Relaxed crystal structures

CoZn2In (Pmmm), relaxed in r2SCAN:
{"group": "Pmmm", "cell": {"a": 2.811, "b": 5.58, "c": 8.821}, "sites": [["Co", "2m", 0, 0.2129, 0], ["Zn", "2s", 0.5, 0, 0.1928], ["Zn", "2t", 0.5, 0.5, 0.157], ["In", "1d", 0.5, 0, 0.5], ["In", "1h", 0.5, 0.5, 0.5]]}

CoZn2In (P42/mnm), relaxed in r2SCAN:
{"group": "P4_2/mnm", "cell": {"a": 6.381, "c": 6.655}, "sites": [["Co", "4f", 0.3736, 0.3736, 0], ["In", "4c", 0, 0.5, 0], ["Zn", "8j", 0.1545, 0.1545, 0.2378]]}

CoZn2In (Cmcm), relaxed in r2SCAN:
{"group": "Cmcm", "cell": {"a": 3.659, "b": 9.029, "c": 7.74}, "sites": [["Co", "4c", 0, 0.753, 0.25], ["In", "4c", 0, 0.043, 0.25], ["Zn", "8f", 0, 0.3438, 0.0576]]}

CoZn2In (P21), relaxed in r2SCAN:
{"group": "P2_1", "cell": {"a": 6.321, "b": 6.265, "c": 32.997, "beta": 95.19}, "sites": [["Zn", "2a", 0.5514, 0.6316, 0.0089], ["Co", "2a", 0.1906, 0.8211, 0.0125], ["Zn", "2a", 0.8082, 0.9594, 0.024], ["Co", "2a", 0.9518, 0.5711, 0.0354], ["Zn", "2a", 0.1429, 0.2092, 0.0388], ["Zn", "2a", 0.6514, 0.3035, 0.0567], ["Co", "2a", 0.4629, 0.9407, 0.0604], ["Zn", "2a", 0.331, 0.554, 0.0717], ["Co", "2a", 0.7238, 0.6919, 0.0832], ["Zn", "2a", 0.0872, 0.88, 0.0868], ["Zn", "2a", 1.0014, 0.3827, 0.1045], ["Co", "2a", 0.3644, 0.1916, 0.108], ["Zn", "2a", 0.7581, 0.0539, 0.1195], ["Co", "2a", 0.6237, 0.4402, 0.1308], ["Zn", "2a", 0.4399, 0.8031, 0.1352], ["Zn", "2a", 0.9418, 0.7081, 0.1528], ["Co", "2a", 0.1394, 0.0731, 0.1556], ["Zn", "2a", 0.2789, 0.4616, 0.1679], ["Co", "2a", 0.8956, 0.3212, 0.1782], ["Zn", "2a", 0.5342, 0.1337, 0.1824], ["Zn", "2a", 0.6398, 0.625, 0.2008], ["Co", "2a", 0.2751, 0.8236, 0.2043], ["Zn", "2a", 0.8933, 0.9546, 0.2138], ["Co", "2a", 1.0407, 0.5712, 0.2273], ["Zn", "2a", 0.213, 0.2061, 0.2298], ["Zn", "2a", 0.7629, 0.3013, 0.2481], ["Zn", "2a", 0.5504, 0.9654, 0.2567], ["Zn", "2a", 0.4145, 0.5503, 0.2603], ["Zn", "2a", 0.8173, 0.6714, 0.2837], ["Zn", "2a", 0.168, 0.8745, 0.2781], ["In", "2a", 0.5231, 0.803, 0.3404], ["In", "2a", 0.6221, 0.2893, 0.3279], ["In", "2a", 1.0355, -0.1117, 0.3552], ["In", "2a", 1.1202, 0.3289, 0.3085], ["In", "2a", 0.261, 0.0429, 0.4374], ["In", "2a", 0.2339, 0.4775, 0.3946], ["In", "2a", 0.7304, 0.0788, 0.4175], ["In", "2a", 0.752, 0.559, 0.4135], ["In", "2a", 0.0578, 0.2783, 0.5077], ["In", "2a", 0.5758, 0.1095, 0.5178]]}

CoZn2In (P-421m), relaxed in r2SCAN:
{"group": "P-42_1m", "cell": {"a": 6.285, "c": 6.831}, "sites": [["In", "4e", 0.1773, 0.6773, 0.005], ["Co", "4e", 0.3709, 0.8709, 0.7364], ["Zn", "4e", 0.1593, 0.6593, 0.5109], ["Zn", "4d", 0, 0, 0.6997]]}

CoZn2In (P21/c), relaxed in r2SCAN:
{"group": "P2_1/c", "cell": {"a": 6.22, "b": 6.27, "c": 9.147, "beta": 130.9}, "sites": [["Co", "4e", 0.126, 0.1297, 0.4971], ["Zn", "2a", 0, 0, 0], ["Zn", "2d", 0.5, 0, 0.5], ["Zn", "4e", 0.0572, 0.1777, 0.7385], ["In", "4e", 0.4228, 0.6563, 0.2692]]}

CoZn2In (P21), relaxed in r2SCAN:
{"group": "P2_1", "cell": {"a": 6.355, "b": 6.337, "c": 32.307, "beta": 96.34}, "sites": [["Zn", "2a", 0.5545, 0.6287, 0.0097], ["Zn", "2a", 0.199, 0.8098, 0.0121], ["Zn", "2a", 0.8031, 0.9537, 0.0282], ["Zn", "2a", 0.9593, 0.5591, 0.0411], ["Zn", "2a", 0.1615, 0.2043, 0.0416], ["Zn", "2a", 0.6443, 0.2986, 0.0619], ["Co", "2a", 0.4693, 0.9422, 0.0648], ["Zn", "2a", 0.3457, 0.5525, 0.0781], ["Co", "2a", 0.7243, 0.6911, 0.0887], ["Zn", "2a", 0.0936, 0.8876, 0.0917], ["Zn", "2a", 0.0123, 0.3712, 0.1115], ["Co", "2a", 0.3739, 0.1886, 0.114], ["Zn", "2a", 0.7679, 0.0472, 0.1261], ["Co", "2a", 0.6409, 0.434, 0.1372], ["Zn", "2a", 0.4472, 0.8023, 0.1404], ["Zn", "2a", 0.9658, 0.7048, 0.1583], ["Co", "2a", 0.1539, 0.0673, 0.1627], ["Zn", "2a", 0.2997, 0.4566, 0.1746], ["Co", "2a", 0.9191, 0.3141, 0.1858], ["Zn", "2a", 0.556, 0.1316, 0.1904], ["Zn", "2a", 0.6639, 0.6282, 0.2061], ["Co", "2a", 0.3016, 0.8221, 0.2108], ["Zn", "2a", 0.9166, 0.957, 0.2226], ["Co", "2a", 0.0616, 0.5617, 0.2341], ["Zn", "2a", 0.2511, 0.2017, 0.2387], ["Zn", "2a", 0.7793, 0.3027, 0.2581], ["Co", "2a", 0.5733, 0.9461, 0.2622], ["Zn", "2a", 0.4477, 0.5423, 0.2659], ["Co", "2a", 0.8296, 0.6948, 0.2794], ["Zn", "2a", 0.2112, 0.8483, 0.2848], ["In", "2a", 0.9163, 0.0317, 0.328], ["In", "2a", 0.6176, 0.657, 0.3464], ["In", "2a", 0.099, 0.4726, 0.3267], ["In", "2a", 0.4561, 0.173, 0.3278], ["In", "2a", 0.6578, 0.361, 0.4215], ["In", "2a", 0.4416, 0.9163, 0.4119], ["In", "2a", 0.973, 0.9664, 0.4195], ["In", "2a", 0.1499, 0.4621, 0.42], ["In", "2a", 0.5488, 0.0847, 0.5026], ["In", "2a", 0.0718, 0.1767, 0.5061]]}

CoZn2In (Cmmm), relaxed in r2SCAN:
{"group": "Cmmm", "cell": {"a": 8.957, "b": 8.896, "c": 13.552}, "sites": [["Co", "4g", 0.3708, 0, 0], ["Co", "8n", 0, 0.1287, 0.2668], ["Co", "4h", 0.3717, 0, 0.5], ["In", "8o", 0.1778, 0, 0.1402], ["In", "8n", 0, 0.3245, 0.1356], ["Zn", "8o", 0.1573, 0, 0.3937], ["Zn", "8n", 0, 0.3389, 0.3811], ["Zn", "4e", 0.25, 0.25, 0], ["Zn", "8m", 0.25, 0.25, 0.2941], ["Zn", "4f", 0.25, 0.25, 0.5]]}

CoZn2In (Pnma), relaxed in r2SCAN:
{"group": "Pnma", "cell": {"a": 7.981, "b": 4.074, "c": 22.499}, "sites": [["Co", "4c", 0.0407, 0.25, 0.183], ["Co", "4c", 0.2429, 0.25, 0.9703], ["Co", "4c", 0.419, 0.25, 0.1865], ["Zn", "4c", 0.0233, 0.25, 0.753], ["Zn", "4c", 0.0446, 0.25, 0.8772], ["Zn", "4c", 0.0863, 0.25, 0.494], ["Zn", "4c", 0.2671, 0.25, 0.6788], ["Zn", "4c", 0.3005, 0.25, 0.4033], ["Zn", "4c", 0.4153, 0.25, 0.5117], ["In", "4c", 0.229, 0.25, 0.2807], ["In", "4c", 0.2404, 0.25, 0.0869], ["In", "4c", 0.4512, 0.25, 0.8796]]}
